Relaxed crystal structures

ZrSe3 (P21/m), relaxed in r2SCAN+D3:
{"group": "P2_1/m", "cell": {"a": 5.429, "b": 3.759, "c": 9.478, "beta": 97.48}, "sites": [["Zr", "2e", 0.2147, 0.25, 0.3433], ["Se", "2e", 0.044, 0.25, 0.8267], ["Se", "2e", 0.6136, 0.25, 0.833], ["Se", "2e", 0.7372, 0.25, 0.4457]]}

SrZrSe3 (Pnma), relaxed in r2SCAN+D3:
{"group": "Pnma", "cell": {"a": 8.953, "b": 3.962, "c": 14.472}, "sites": [["Sr", "4c", 0.4387, 0.25, 0.8217], ["Zr", "4c", 0.171, 0.25, 0.057], ["Se", "4c", 0.2917, 0.25, 0.2188], ["Se", "4c", 0.1602, 0.25, 0.4857], ["Se", "4c", 0.0181, 0.25, 0.8921]]}

BaZrSe3 (P63/mmc), relaxed in r2SCAN+D3:
{"group": "P6_3/mmc", "cell": {"a": 7.152, "c": 6.388}, "sites": [["Ba", "2d", "1/3", "2/3", 0.75], ["Zr", "2a", 0, 0, 0], ["Se", "6h", 0.1733, 0.3466, 0.25]]}

SrZrTeSe2 (Pnma), relaxed in r2SCAN+D3:
{"group": "Pnma", "cell": {"a": 9.298, "b": 4.018, "c": 14.865}, "sites": [["Sr", "4c", 0.4453, 0.25, 0.8321], ["Zr", "4c", 0.1636, 0.25, 0.0487], ["Te", "4c", 0.2865, 0.25, 0.2229], ["Se", "4c", 0.1647, 0.25, 0.4865], ["Se", "4c", 0.011, 0.25, 0.8945]]}

ZrTiSe4 (P2/m), relaxed in r2SCAN+D3:
{"group": "P2/m", "cell": {"a": 6.361, "b": 3.669, "c": 6.09, "beta": 90.06}, "sites": [["Ti", "1a", 0, 0, 0], ["Zr", "1e", 0.5, 0.5, 0], ["Se", "2m", 0.3213, 0, 0.2571], ["Se", "2n", 0.8455, 0.5, 0.2487]]}

Sr2ZrTiSe6 (P21/m), relaxed in r2SCAN+D3:
{"group": "P2_1/m", "cell": {"a": 8.852, "b": 3.896, "c": 14.31, "beta": 89.28}, "sites": [["Sr", "2e", 0.4378, 0.25, 0.8192], ["Sr", "2e", 0.9411, 0.25, 0.6722], ["Zr", "2e", 0.1687, 0.25, 0.0602], ["Ti", "2e", 0.6679, 0.25, 0.4447], ["Se", "2e", 0.2909, 0.25, 0.2228], ["Se", "2e", 0.0266, 0.25, 0.889], ["Se", "2e", 0.6591, 0.25, 0.0125], ["Se", "2e", 0.784, 0.25, 0.2887], ["Se", "2e", 0.5105, 0.25, 0.6008], ["Se", "2e", 0.1673, 0.25, 0.4894]]}

BaZrTeSe2 (Pnma), relaxed in r2SCAN+D3:
{"group": "Pnma", "cell": {"a": 9.509, "b": 4.138, "c": 15.146}, "sites": [["Ba", "4c", 0.4582, 0.25, 0.8148], ["Zr", "4c", 0.1546, 0.25, 0.0627], ["Se", "4c", 0.269, 0.25, 0.217], ["Te", "4c", 0.1644, 0.25, 0.4879], ["Se", "4c", 0.0188, 0.25, 0.8985]]}

Sr2Zr2TeSe5 (P21/m), relaxed in r2SCAN+D3:
{"group": "P2_1/m", "cell": {"a": 9.162, "b": 4.01, "c": 14.582, "beta": 89.4}, "sites": [["Sr", "2e", 0.4497, 0.25, 0.8233], ["Sr", "2e", 0.9536, 0.25, 0.6894], ["Zr", "2e", 0.1726, 0.25, 0.0548], ["Zr", "2e", 0.657, 0.25, 0.4349], ["Se", "2e", 0.2849, 0.25, 0.2163], ["Se", "2e", 0.0139, 0.25, 0.896], ["Se", "2e", 0.6609, 0.25, 0.0155], ["Se", "2e", 0.7795, 0.25, 0.2747], ["Se", "2e", 0.5222, 0.25, 0.6078], ["Te", "2e", 0.1574, 0.25, 0.4845]]}

Ba4Zr4Te3Se9 (Pm), relaxed in r2SCAN+D3:
{"group": "Pm", "cell": {"a": 9.41, "b": 4.109, "c": 15.096, "beta": 89.77}, "sites": [["Ba", "1a", 0.455, 0, 0.815], ["Ba", "1a", 0.9542, 0, 0.6846], ["Zr", "1a", 0.151, 0, 0.0601], ["Zr", "1a", 0.6537, 0, 0.4331], ["Se", "1a", 0.2745, 0, 0.2121], ["Se", "1a", 0.012, 0, 0.8982], ["Se", "1a", 0.6693, 0, 0.0062], ["Se", "1a", 0.7728, 0, 0.279], ["Se", "1a", 0.5215, 0, 0.5999], ["Te", "1a", 0.1631, 0, 0.487], ["Ba", "1b", 0.5531, 0.5, 0.175], ["Ba", "1b", 0.0481, 0.5, 0.313], ["Zr", "1b", 0.8304, 0.5, 0.9408], ["Zr", "1b", 0.3464, 0.5, 0.5611], ["Se", "1b", 0.725, 0.5, 0.7837], ["Se", "1b", 0.9739, 0.5, 0.1018], ["Te", "1b", 0.3354, 0.5, 0.986], ["Se", "1b", 0.2284, 0.5, 0.7154], ["Se", "1b", 0.4789, 0.5, 0.3933], ["Te", "1b", 0.836, 0.5, 0.509]]}
